Relaxed point defects in TbRu2P2 (I4/mmm)

Each is one defect in a periodic cell, named by the atoms that it adds and removes. Nearby atoms may have rearranged, and its site needn't be the most stable one. Unless it was free, the lattice is the bulk crystal's, which may come from another functional.

One interstitial H atom (HP4Ru4Tb2), relaxed in PBE with the lattice free:
11
Lattice="2.0338 -2.0478 -4.8565 -2.0338 2.0478 -4.8565 4.0585 4.0865 0" pbc="T T T"
P 1.965 2.222 -8.499
Ru 4.008 2.11 -7.375
P -0.019 0.059 -6.126
Tb 2.074 2.041 -4.923
Tb 5.942 2.178 -4.923
H -0.055 2.114 -4.289
P 4.017 4.045 -3.642
Ru -0.055 2.114 -2.59
Ru 1.979 0.066 -2.443
Ru 4.008 2.11 -2.37
P 1.943 2.121 -1.27
